Relaxed structures: R-3m KPrS2(0001) on R-3c Al2O3(0001)

4 cells of KPrS2(0001) on 3 of Al2O3(0001), with [1-210] along [10-10]; the film is strained by −2.2% and −2.2% in the plane and +2.0% along its normal. The learned potential PET-MAD placed the film on the substrate, for up to three pairs of terminations. DFT then relaxed up to 6 Å on each side of the interface, with the rest of the substrate held and the rest of the film rigid, and the same atoms of each slab alone.

The interface (48 Al, 12 K, 72 O, 12 Pr and 24 S atoms), relaxed in r2SCAN+rVV10:
168
Lattice="0 8.2256 0 -7.1236 -4.1128 0 0 0 53.76" pbc="T T F"
Al -2.374 -1.37 7.378
Al -4.748 2.742 7.378
Al 0.001 2.742 7.378
O -6.32 -2.845 7.571
O -4.053 -1.332 7.57
O -6.249 0.062 7.571
O -1.5 0.062 7.571
O -3.945 1.268 7.571
O -6.427 2.781 7.57
O -1.678 2.781 7.57
O -3.874 4.175 7.571
O -1.571 5.381 7.571
Al -2.374 1.37 8.453
Al -4.749 5.483 8.453
Al 0 5.483 8.453
Al -4.749 0 8.717
Al 0 0 8.717
Al -2.374 4.112 8.717
O -5.489 -1.463 9.717
O -3.112 0.089 9.718
O -5.646 1.371 9.719
O -0.896 1.371 9.719
O -3.115 2.649 9.717
O -5.486 4.202 9.718
O -0.737 4.202 9.718
O -3.271 5.484 9.719
O -0.74 6.762 9.717
Al -4.749 2.741 10.592
Al 0 2.741 10.592
Al -2.374 6.854 10.592
Al -4.749 -2.742 11.049
Al -2.375 1.371 11.049
Al 0 5.484 11.049
O -6.396 -2.631 11.895
O -3.829 -1.371 11.895
O -6.396 -0.111 11.895
O -1.647 -0.111 11.895
O -4.022 1.482 11.895
O -6.203 2.742 11.895
O -1.454 2.742 11.895
O -4.022 4.001 11.895
O -1.647 5.595 11.895
Al -4.749 0 12.733
Al 0 0 12.733
Al -2.374 4.113 12.733
Al -2.374 -1.371 13.215
Al -4.749 2.742 13.215
Al 0 2.742 13.215
O -5.476 -1.259 14.053
O -3.295 0 14.053
O -5.476 1.26 14.053
O -0.727 1.259 14.053
O -3.102 2.853 14.053
O -5.669 4.113 14.053
O -0.92 4.113 14.053
O -3.102 5.372 14.053
O -0.727 6.966 14.053
Al -4.749 -2.742 14.892
Al -2.374 1.371 14.892
Al 0 5.484 14.892
Al -4.749 0 15.374
Al 0 0 15.374
Al -2.374 4.113 15.374
O -6.203 -2.742 16.212
O -4.022 -1.482 16.212
O -6.396 0.111 16.212
O -1.647 0.111 16.212
O -3.829 1.371 16.212
O -6.396 2.63 16.212
O -1.647 2.631 16.212
O -4.022 4.224 16.212
O -1.454 5.484 16.212
Al -2.374 -1.371 17.05
Al -4.749 2.742 17.05
Al 0 2.742 17.05
Al -4.749 -2.742 17.533
Al -2.374 1.371 17.533
Al 0 5.484 17.533
O -5.669 -1.371 18.371
O -3.102 -0.111 18.371
O -5.476 1.482 18.371
O -0.727 1.482 18.371
O -3.295 2.742 18.371
O -5.476 4.001 18.371
O -0.727 4.001 18.371
O -3.102 5.595 18.371
O -0.92 6.855 18.371
Al -4.765 -0.028 19.225
Al -0.014 0.03 19.242
Al -2.343 4.115 19.236
Al -4.746 2.741 19.551
Al -0.003 2.743 19.707
Al -2.366 6.853 19.727
O -6.389 -2.834 20.55
O -4.036 -1.26 20.533
O -1.439 0.008 20.546
O -1.637 5.357 20.543
O -6.219 -0.006 20.552
O -4.025 1.362 20.603
O -6.289 2.803 20.617
O -1.644 2.836 20.556
O -3.909 4.058 20.599
Al -4.755 -2.705 21.582
Al -2.343 1.365 21.608
Al -0.027 5.457 21.637
Al -4.738 -0.039 21.839
Al -0.033 0.005 21.889
Al -2.358 4.13 21.863
Al -4.777 2.737 22.055
O -5.531 4.197 22.637
O -3.133 0.034 22.668
O -5.594 1.318 22.653
O -3.136 2.711 22.675
O -3.201 5.5 22.669
O -0.739 6.809 22.704
O -5.453 -1.41 22.774
O -0.87 1.332 22.759
O -0.807 4.188 22.76
Al -7.12 -1.37 23.099
Al -2.335 6.861 23.396
K -4.089 1.128 24.736
K -4.204 4.512 24.74
S -2.618 -1.314 25.862
S -6.363 -3.337 26.585
S -6.318 0.819 26.578
S -2.763 2.844 26.66
Pr -5.195 -1.268 28.009
Pr -1.566 0.78 28.019
Pr -1.557 4.923 27.978
Pr -5.162 2.848 28.195
S -0.391 2.847 29.587
S -3.915 4.97 29.645
S -3.931 0.727 29.657
S -0.454 6.954 29.684
K -6.329 -3.322 31.759
K -2.767 -1.266 31.759
K -6.329 0.791 31.759
K -2.767 2.847 31.759
S -5.142 -1.265 33.884
S -1.58 0.792 33.884
S -5.142 2.848 33.884
S -1.58 4.904 33.884
Pr -3.955 0.79 35.482
Pr -0.393 2.846 35.482
Pr -3.955 4.903 35.482
Pr -0.393 6.959 35.482
S -6.329 -3.322 37.079
S -2.767 -1.266 37.079
S -6.329 0.791 37.079
S -2.767 2.847 37.079
K -5.142 -1.266 39.203
K -1.58 0.79 39.203
K -5.142 2.847 39.203
K -1.58 4.903 39.203
S -3.979 0.793 41.288
S -0.369 2.848 41.289
S -3.979 4.906 41.288
S -0.369 6.96 41.289
Pr -6.346 -3.325 42.944
Pr -2.752 -1.267 42.875
Pr -6.346 0.788 42.944
Pr -2.752 2.846 42.875
S -1.595 0.792 44.496
S -1.595 4.905 44.496
S -5.119 -1.267 44.55
S -5.119 2.846 44.55
K -3.927 0.787 46.348
K -3.927 4.9 46.348

The strained slab of R-3m KPrS2(0001) alone (12 K, 12 Pr and 24 S atoms), relaxed in r2SCAN+rVV10:
48
Lattice="0 8.2256 0 -7.1236 -4.1128 0 0 0 35.84" pbc="T T F"
K -3.968 0.785 7.095
K -3.969 4.897 7.095
S -6.289 -3.326 8.921
S -2.764 -1.271 8.865
S -6.289 0.786 8.921
S -2.764 2.842 8.865
Pr -5.136 -1.272 10.52
Pr -1.537 0.784 10.451
Pr -5.136 2.841 10.52
Pr -1.537 4.897 10.451
S -3.907 0.784 12.082
S -0.396 2.84 12.069
S -3.907 4.897 12.082
S -0.396 6.953 12.069
K -6.306 -3.329 14.197
K -2.744 -1.273 14.197
K -6.306 0.784 14.197
K -2.744 2.84 14.197
S -5.119 -1.272 16.322
S -1.557 0.785 16.322
S -5.119 2.841 16.322
S -1.557 4.898 16.322
Pr -3.932 0.783 17.92
Pr -0.37 2.84 17.92
Pr -3.932 4.896 17.92
Pr -0.37 6.952 17.92
S -6.306 -3.329 19.517
S -2.744 -1.273 19.517
S -6.306 0.784 19.517
S -2.744 2.84 19.517
K -5.119 -1.273 21.641
K -1.557 0.784 21.641
K -5.119 2.84 21.641
K -1.557 4.896 21.641
S -3.956 0.786 23.726
S -0.346 2.841 23.727
S -3.956 4.899 23.726
S -0.346 6.954 23.727
Pr -2.729 -1.274 25.313
Pr -2.729 2.839 25.313
Pr -6.322 -3.331 25.383
Pr -6.322 0.781 25.383
S -1.572 0.785 26.934
S -1.572 4.898 26.934
S -5.096 -1.274 26.989
S -5.096 2.839 26.989
K -3.904 0.78 28.786
K -3.904 4.893 28.786
